Relaxed structures: P63mc InN(11-20) on Fm-3m KCl(110)

3 cells of InN(11-20) on 4 of KCl(110), with [1-100] along [001]; the film is strained by +2.8% and +1.8% in the plane and −1.7% along its normal. The learned potential PET-MAD placed the film on the substrate, for up to three pairs of terminations. DFT then relaxed up to 6 Å on each side of the interface, with the rest of the substrate held and the rest of the film rigid, and the same atoms of each slab alone.

The interface (36 Cl, 78 In, 36 K and 78 N atoms), relaxed in r2SCAN+rVV10:
228
Lattice="0 6.2403 0 -17.6503 0 0 0 0 56" pbc="T T F"
Cl -17.643 3.118 7.609
Cl -13.23 3.118 7.609
Cl -8.818 3.118 7.609
Cl -4.405 3.118 7.609
K -13.242 6.239 7.663
K -8.829 6.239 7.663
K -4.417 6.239 7.663
K -0.004 6.239 7.663
Cl -15.445 0.002 9.747
Cl -11.033 0.002 9.747
Cl -6.62 0.002 9.747
Cl -2.208 0.002 9.747
K -15.439 3.123 9.739
K -11.027 3.123 9.739
K -6.614 3.123 9.739
K -2.202 3.123 9.739
K -13.238 0 11.981
K -8.825 0 11.981
K -4.413 0 11.981
K 0 0 11.981
Cl -13.238 3.12 11.981
Cl -8.825 3.12 11.981
Cl -4.413 3.12 11.981
Cl 0 3.12 11.981
Cl -15.444 0 14.187
Cl -11.031 0 14.187
Cl -6.619 0 14.187
Cl -2.206 0 14.187
K -15.444 3.12 14.187
K -11.031 3.12 14.187
K -6.619 3.12 14.187
K -2.206 3.12 14.187
K -13.238 0 16.393
K -8.825 0 16.393
K -4.413 0 16.393
K 0 0 16.393
Cl -13.238 3.12 16.393
Cl -8.825 3.12 16.393
Cl -4.413 3.12 16.393
Cl 0 3.12 16.393
Cl -15.444 0 18.6
Cl -11.031 0 18.6
Cl -6.619 0 18.6
Cl -2.206 0 18.6
K -15.444 3.12 18.6
K -11.031 3.12 18.6
K -6.619 3.12 18.6
K -2.206 3.12 18.6
K -17.526 0.167 20.809
K -13.343 0.16 20.81
Cl -8.702 2.97 20.848
Cl -4.55 2.973 20.839
Cl -17.529 3.29 20.847
Cl -13.374 3.284 20.838
K -8.699 6.092 20.809
K -4.518 6.097 20.81
Cl -2.187 0.04 22.667
K -11.051 3.149 22.706
K -2.228 3.129 22.707
Cl -11.01 6.239 22.666
Cl -15.421 0.747 23.314
Cl -6.596 5.524 23.318
K -6.641 2.389 23.48
K -15.465 3.882 23.469
K -12.71 1.051 25.08
K -0.401 1.066 25.138
Cl -9.454 1.998 25.076
Cl -3.905 2.009 25.112
Cl -12.731 4.276 25.109
Cl -0.622 4.286 25.071
K -9.231 5.218 25.134
K -3.88 5.233 25.078
N -6.963 2.133 27.544
N -15.788 4.167 27.545
N -12.853 2.037 27.584
N -1.095 2.044 27.564
N -9.921 4.253 27.564
N -4.027 4.26 27.584
In -9.04 2.341 27.688
In -3.169 2.325 27.662
In -11.995 3.972 27.661
In -0.214 3.956 27.687
In -14.887 2.327 27.862
In -6.061 3.972 27.862
In -6.209 1.049 29.237
N -9.891 1.089 29.248
N -4.016 1.098 29.245
N -12.841 5.2 29.244
N -1.066 5.209 29.247
In -15.034 5.25 29.238
N -15.8 1.031 29.302
In -12.079 0.995 29.265
In -0.347 1.016 29.264
In -9.173 5.282 29.263
N -6.975 5.269 29.302
In -3.254 5.303 29.265
N -12.835 2.104 31.014
In -9.148 2.136 31.027
N -6.948 2.126 31.017
In -3.272 2.14 31.025
N -1.074 2.114 31.023
N -15.774 4.173 31.018
In -12.097 4.159 31.024
N -9.899 4.185 31.023
N -4.01 4.195 31.015
In -0.323 4.163 31.027
In -15.03 2.124 31.057
In -6.205 4.175 31.056
N -15.78 1.052 32.757
In -12.098 1.059 32.756
N -9.896 1.052 32.757
In -6.214 1.059 32.756
N -4.013 1.052 32.757
In -0.331 1.059 32.756
In -15.04 5.241 32.756
N -12.838 5.248 32.756
In -9.157 5.241 32.756
N -6.955 5.248 32.756
In -3.273 5.241 32.756
N -1.071 5.248 32.756
In -15.04 2.12 34.496
N -12.838 2.128 34.496
In -9.157 2.12 34.496
N -6.955 2.128 34.496
In -3.273 2.12 34.496
N -1.071 2.128 34.496
N -15.78 4.172 34.496
In -12.098 4.179 34.496
N -9.896 4.172 34.496
In -6.214 4.179 34.496
N -4.013 4.172 34.496
In -0.331 4.179 34.496
N -15.78 1.052 36.236
In -12.098 1.059 36.236
N -9.896 1.052 36.236
In -6.214 1.059 36.236
N -4.013 1.052 36.236
In -0.331 1.059 36.236
In -15.04 5.241 36.236
N -12.838 5.248 36.236
In -9.157 5.241 36.236
N -6.955 5.248 36.236
In -3.273 5.241 36.236
N -1.071 5.248 36.236
In -15.04 2.12 37.976
N -12.838 2.128 37.975
In -9.157 2.12 37.976
N -6.955 2.128 37.975
In -3.273 2.12 37.976
N -1.071 2.128 37.975
N -15.78 4.172 37.977
In -12.098 4.179 37.976
N -9.896 4.172 37.977
In -6.214 4.179 37.976
N -4.013 4.172 37.977
In -0.331 4.179 37.976
N -15.78 1.052 39.716
In -12.098 1.059 39.716
N -9.896 1.052 39.716
In -6.214 1.059 39.716
N -4.013 1.052 39.716
In -0.331 1.059 39.716
In -15.04 5.241 39.716
N -12.838 5.248 39.715
In -9.157 5.241 39.716
N -6.955 5.248 39.715
In -3.273 5.241 39.716
N -1.071 5.248 39.715
In -15.04 2.12 41.456
N -12.838 2.128 41.456
In -9.157 2.12 41.456
N -6.955 2.128 41.456
In -3.273 2.12 41.456
N -1.071 2.128 41.456
N -15.78 4.172 41.456
In -12.098 4.179 41.456
N -9.896 4.172 41.456
In -6.214 4.179 41.456
N -4.013 4.172 41.456
In -0.331 4.179 41.456
N -15.78 1.052 43.196
In -12.098 1.059 43.196
N -9.896 1.052 43.196
In -6.214 1.059 43.196
N -4.013 1.052 43.196
In -0.331 1.059 43.196
In -15.04 5.241 43.196
N -12.838 5.248 43.196
In -9.157 5.241 43.196
N -6.955 5.248 43.196
In -3.273 5.241 43.196
N -1.071 5.248 43.196
In -15.029 2.131 44.9
N -12.829 2.118 44.942
In -9.146 2.131 44.9
N -6.946 2.118 44.942
In -3.262 2.131 44.9
N -1.062 2.118 44.942
N -15.771 4.184 44.944
In -12.087 4.17 44.9
N -9.887 4.184 44.944
In -6.204 4.17 44.9
N -4.004 4.184 44.944
In -0.32 4.17 44.9
In -12.092 1.029 46.719
In -6.209 1.029 46.719
In -0.325 1.029 46.719
N -15.785 1.062 46.678
N -9.902 1.062 46.678
N -4.018 1.062 46.678
N -12.842 5.244 46.676
N -6.958 5.244 46.676
N -1.075 5.244 46.676
In -15.033 5.276 46.717
In -9.15 5.276 46.717
In -3.267 5.276 46.717
In -14.898 2.34 48.156
In -9.014 2.34 48.156
In -3.131 2.34 48.156
In -11.953 3.965 48.153
In -6.07 3.965 48.153
In -0.186 3.965 48.153
N -12.865 2.115 48.396
N -6.981 2.115 48.396
N -1.098 2.115 48.396
N -15.805 4.192 48.396
N -9.922 4.192 48.396
N -4.038 4.192 48.396

The strained slab of P63mc InN(11-20) alone (78 In and 78 N atoms), relaxed in r2SCAN+rVV10:
156
Lattice="0 6.2403 0 -17.6503 0 0 0 0 34.56" pbc="T T F"
N -12.849 2.114 6.859
N -6.965 2.114 6.858
N -1.082 2.114 6.859
N -15.79 4.189 6.859
N -9.907 4.189 6.858
N -4.024 4.189 6.859
In -14.889 2.327 7.082
In -9.006 2.327 7.082
In -3.123 2.327 7.082
In -11.947 3.976 7.082
In -6.064 3.975 7.082
In -0.181 3.976 7.082
In -12.086 1.034 8.54
In -6.202 1.034 8.54
In -0.319 1.034 8.54
In -15.027 5.268 8.54
In -9.144 5.268 8.54
In -3.26 5.268 8.541
N -15.779 1.055 8.58
N -9.896 1.055 8.58
N -4.012 1.055 8.58
N -12.838 5.247 8.58
N -6.954 5.247 8.58
N -1.071 5.247 8.58
In -15.025 2.13 10.345
N -12.827 2.118 10.321
In -9.142 2.13 10.345
N -6.943 2.118 10.321
In -3.259 2.13 10.345
N -1.06 2.118 10.321
N -15.769 4.183 10.321
In -12.084 4.171 10.345
N -9.885 4.183 10.321
In -6.201 4.171 10.345
N -4.002 4.183 10.321
In -0.317 4.171 10.345
N -15.776 1.052 12.061
In -12.094 1.059 12.06
N -9.893 1.052 12.061
In -6.21 1.059 12.06
N -4.009 1.052 12.061
In -0.327 1.059 12.06
In -15.036 5.241 12.06
N -12.834 5.249 12.06
In -9.153 5.241 12.06
N -6.951 5.249 12.06
In -3.269 5.241 12.06
N -1.067 5.249 12.06
In -15.036 2.121 13.8
N -12.834 2.128 13.8
In -9.153 2.121 13.8
N -6.951 2.128 13.8
In -3.269 2.121 13.8
N -1.067 2.128 13.8
N -15.776 4.172 13.801
In -12.094 4.179 13.8
N -9.893 4.172 13.801
In -6.21 4.179 13.8
N -4.009 4.172 13.801
In -0.327 4.179 13.8
N -15.776 1.052 15.541
In -12.094 1.059 15.54
N -9.893 1.052 15.541
In -6.21 1.059 15.54
N -4.009 1.052 15.541
In -0.327 1.059 15.54
In -15.036 5.241 15.54
N -12.834 5.249 15.54
In -9.153 5.241 15.54
N -6.951 5.249 15.54
In -3.269 5.241 15.54
N -1.067 5.249 15.54
In -15.036 2.121 17.28
N -12.834 2.128 17.28
In -9.153 2.121 17.28
N -6.951 2.128 17.28
In -3.269 2.121 17.28
N -1.067 2.128 17.28
N -15.776 4.172 17.281
In -12.094 4.179 17.28
N -9.893 4.172 17.281
In -6.21 4.179 17.28
N -4.009 4.172 17.281
In -0.327 4.179 17.28
N -15.776 1.052 19.021
In -12.094 1.059 19.02
N -9.893 1.052 19.021
In -6.21 1.059 19.02
N -4.009 1.052 19.021
In -0.327 1.059 19.02
In -15.036 5.241 19.02
N -12.834 5.249 19.02
In -9.153 5.241 19.02
N -6.951 5.249 19.02
In -3.269 5.241 19.02
N -1.067 5.249 19.02
In -15.036 2.121 20.76
N -12.834 2.128 20.76
In -9.153 2.121 20.76
N -6.951 2.128 20.76
In -3.269 2.121 20.76
N -1.067 2.128 20.76
N -15.776 4.172 20.761
In -12.094 4.179 20.76
N -9.893 4.172 20.761
In -6.21 4.179 20.76
N -4.009 4.172 20.761
In -0.327 4.179 20.76
N -15.776 1.052 22.5
In -12.094 1.059 22.5
N -9.893 1.052 22.5
In -6.21 1.059 22.5
N -4.009 1.052 22.5
In -0.327 1.059 22.5
In -15.036 5.241 22.5
N -12.834 5.249 22.5
In -9.153 5.241 22.5
N -6.951 5.249 22.5
In -3.269 5.241 22.5
N -1.067 5.249 22.5
In -15.025 2.132 24.204
N -12.825 2.118 24.246
In -9.142 2.132 24.204
N -6.942 2.118 24.246
In -3.258 2.132 24.204
N -1.058 2.118 24.246
N -15.767 4.185 24.248
In -12.083 4.17 24.204
N -9.883 4.185 24.248
In -6.2 4.17 24.204
N -4 4.185 24.248
In -0.316 4.17 24.204
In -12.088 1.03 26.023
In -6.205 1.03 26.023
In -0.321 1.03 26.023
N -15.781 1.062 25.982
N -9.898 1.062 25.982
N -4.014 1.062 25.982
N -12.838 5.245 25.98
N -6.954 5.245 25.98
N -1.071 5.245 25.98
In -15.029 5.276 26.021
In -9.146 5.276 26.021
In -3.263 5.276 26.021
In -14.894 2.341 27.46
In -9.011 2.341 27.46
In -3.127 2.341 27.46
In -11.949 3.965 27.457
In -6.066 3.965 27.457
In -0.182 3.965 27.457
N -12.861 2.115 27.7
N -6.977 2.115 27.7
N -1.094 2.115 27.7
N -15.802 4.192 27.7
N -9.918 4.192 27.7
N -4.035 4.192 27.7
